Relaxed structures from a DFT study of a regular Hf-O bond near the interface of amorphous HfO2 on amorphous In2O3

They can include metastable forms and reference structures, such as a clean host or a free molecule. Learned potentials proposed many of the starting structures, and made any amorphous part.

A reaction's end (H2Hf40In52O159), relaxed in HSE06:
253
Lattice="11 0 0 0 11 0 0 0 26.2338" pbc="T T T"
O 10.892 9.519 0.047
Hf 7.717 8.178 0.246
Hf 5.482 5.593 0.294
O 9.514 7.207 0.314
O 5.822 9.52 0.267
O 10.985 4.555 0.381
In 9.838 0.26 0.622
O 1.068 0.867 0.573
O 3.801 6.549 0.565
O 7.744 0.878 0.729
In 1.738 5.721 0.702
O 2.711 3.709 0.99
O 2.78 9.72 1.137
In 5.738 0.407 1.38
In 0.758 2.918 1.414
In 4.322 8.37 1.457
O 3.787 1.324 1.589
O 6.444 7.25 1.647
O 8.662 9.369 1.703
O 9.915 1.976 1.902
In 7.962 2.891 2.018
In 10.703 8.377 1.954
O 5.557 4.704 2.069
O 1.459 7.27 2.167
In 2.134 0.189 2.471
O 6.114 2.098 2.605
In 4.196 3.156 2.652
O 0.978 4.745 2.852
O 8.271 4.731 3.054
O 0.241 10.182 3.115
O 5.663 10.249 3.202
O 1.353 1.971 3.3
In 6.553 5.981 3.414
O 4.217 7.66 3.435
In 7.491 9.246 3.368
In 10.173 5.362 3.635
In 2.393 6.534 3.846
O 10.007 7.449 3.76
In 10.29 1.465 3.938
O 8.263 2.036 4.062
O 3.463 4.623 4.13
In 6.33 1.024 4.521
O 7.198 7.612 4.496
O 2.696 10.587 4.508
O 4.283 2.144 4.573
In 1.592 3.643 4.63
O 10.444 3.455 4.781
In 4.283 9.15 4.927
O 7.931 10.503 4.918
In 0.839 9.624 5.087
In 8.268 3.631 5.445
O 6.384 5.1 5.369
O 2.272 8.075 5.39
O 1.238 5.607 5.548
O 10.722 0.47 5.69
O 9.218 5.486 5.704
In 8.962 7.511 5.666
In 4.781 3.811 5.761
In 3.209 0.956 6.079
O 6.662 2.49 6.138
O 5.127 10.918 6.052
O 1.793 2.584 6.436
O 10.38 8.875 6.467
In 9.021 10.543 6.637
O 4.773 8.136 6.679
In 10.759 4.842 6.99
In 2.546 6.709 7.027
O 4.146 5.308 7.148
In 5.984 6.409 7.096
O 7.634 7.834 7.277
O 4.229 2.428 7.382
O 9.663 3.014 7.416
In 0.34 1.515 7.539
O 1.909 10.905 7.544
In 5.98 1.339 7.714
O 7.441 10.807 7.973
O 1.554 4.978 8.129
In 5.868 9.306 8.125
O 10.174 6.412 8.271
O 10.161 10.991 8.406
In 2.901 3.527 8.484
O 7.31 5.053 8.534
In 0.329 9.149 8.613
O 1.721 7.634 8.672
O 4.668 10.982 8.881
In 8.357 6.963 9.055
O 5.751 7.416 9.064
In 8.685 3.341 9.299
O 1.521 2.077 9.38
In 2.653 0.24 9.549
O 6.623 2.291 9.488
O 9.558 8.752 9.738
In 0.678 5.955 9.75
O 10.413 4.256 9.933
In 8.637 10.7 9.993
O 4.032 4.063 10.096
In 6.029 4.374 10.055
O 6.635 9.815 10.331
O 1.38 9.875 10.427
O 9.352 1.682 10.615
In 5.644 0.667 10.718
In 0.345 2.825 11.088
O 7.905 7.084 11.095
In 5.789 7.792 11.053
O 7.79 4.118 11.237
O 3.675 0.825 11.326
O 1.598 4.688 11.467
O 0.404 7.088 11.478
O 5.669 5.702 11.66
In 9.573 8.16 11.847
In 3.607 5.127 11.905
O 3.606 7.336 11.871
In 1.891 8.549 11.925
O 8.894 10.154 12.119
O 6.85 1.013 12.302
In 8.285 2.495 12.39
O 0.968 1.527 12.735
In 7.597 5.658 12.733
O 10.214 3.606 12.826
O 5.923 8.532 12.948
In 3.14 1.857 13.015
In 0.16 5.454 12.987
O 4.421 3.428 13.086
O 0.088 8.997 13.322
In 10.422 10.954 13.31
O 9.372 6.668 13.373
In 7.07 10.242 13.442
O 3.046 9.179 13.589
H 4.382 10.338 13.7
O 9.27 1.566 14.016
O 3.8 5.738 14.03
O 7.224 3.576 14.121
Hf 4.402 7.681 14.052
O 5.096 10.818 14.142
O 1.444 4.043 14.235
O 6.398 6.13 14.409
Hf 0.138 2.613 14.6
Hf 5.284 4.245 14.766
O 0.649 6.46 14.781
O 8.572 9.211 14.803
O 3.165 1.234 14.949
In 2.17 10.417 15.01
O 0.383 0.499 15.168
Hf 10.345 8.015 15.186
O 7.102 0.47 15.269
Hf 2.304 5.477 15.528
Hf 7.981 2.285 15.61
O 5.652 8.315 15.587
O 9.707 3.659 15.658
O 1.092 8.85 15.8
O 3.554 3.872 15.937
O 3.241 7.247 15.986
Hf 4.926 0.639 16.107
O 5.888 2.646 16.184
O 9.057 6.509 16.175
H 5.084 8.862 16.171
Hf 7.025 6.89 16.331
O 3.714 9.894 16.463
O 0.912 2.484 16.593
O 5.684 5.362 16.623
Hf 8.156 10.185 16.604
O 9.217 0.923 16.684
O 9.904 9.11 17.003
Hf 9.357 4.793 17.274
Hf 2.366 8.53 17.328
O 1.77 5.079 17.409
Hf 0.128 0.854 17.451
O 8.02 3.295 17.47
O 7.307 8.475 17.499
O 6.236 10.828 17.479
Hf 2.614 3.088 17.639
O 3.656 1.232 17.672
Hf 6.23 4.057 17.979
O 1.345 10.321 18.026
O 0.757 7.443 18.14
O 7.582 5.712 18.189
O 4.413 3.524 18.551
O 10.592 4.496 18.767
O 8.511 10.27 18.84
O 1.485 1.678 18.959
Hf 10.228 8.649 18.985
O 10.072 1.582 19.073
Hf 6.537 9.701 19.101
O 3.183 9.012 19.211
Hf 2.931 0.145 19.342
Hf 1.252 5.82 19.349
O 5.82 7.89 19.489
O 2.136 3.883 19.632
O 3.186 6.262 19.621
O 9.02 7.331 19.824
O 4.954 10.737 19.916
Hf 0.232 2.964 20.127
O 6.167 4.507 20.067
Hf 7.148 6.448 20.219
Hf 8.942 0.588 20.444
O 10.539 10.02 20.403
Hf 4.104 3.695 20.519
O 7.219 1.82 20.604
O 0.455 7.551 20.613
Hf 4.019 7.684 20.572
O 3.683 1.723 20.776
O 7.186 10.267 21.055
O 0.304 4.974 21.156
O 2.001 10.743 21.231
O 9.594 2.503 21.347
O 8.457 5.184 21.269
Hf 5.631 0.801 21.518
O 5.489 6.649 21.561
Hf 7.47 3.522 21.821
Hf 0.89 9.153 21.839
Hf 9.902 6.595 21.855
O 1.107 2.505 21.978
O 3.216 4.734 21.975
O 7.83 7.603 22.008
O 5.394 2.888 22.125
O 2.772 8.062 22.111
O 9.278 0.166 22.404
O 10.019 8.56 22.693
O 4.288 10.972 22.745
Hf 2.507 1.103 22.798
Hf 8.035 9.586 22.902
Hf 1.331 4.487 22.99
O 6.49 4.798 23.207
O 0.65 6.495 23.181
Hf 10.251 1.8 23.27
Hf 6.515 6.813 23.405
O 6.798 0.318 23.544
O 8.222 2.785 23.502
Hf 4.454 4.42 23.613
O 6.156 8.845 23.633
O 0.833 0.577 23.747
O 3.035 2.837 23.813
O 9.226 6.289 23.919
O 1.159 9.024 23.91
O 10.773 3.671 23.97
O 4.606 6.439 24.074
Hf 2.625 7.311 24.09
O 2.521 5.239 24.455
Hf 5.038 10.326 24.549
Hf 10.464 7.885 24.737
O 8.569 9.027 24.823
O 3.147 0.469 24.87
O 3.522 8.949 24.946
O 9.403 1.144 25.019
Hf 7.465 1.769 25.093
In 9.424 4.712 25.289
O 4.978 3.932 25.52
O 6.902 6.588 25.45
O 5.501 1.167 25.579
O 1.239 7.294 25.639
Hf 1.8 10.147 25.59
In 3.567 2.281 25.873
O 7.907 3.567 26.175
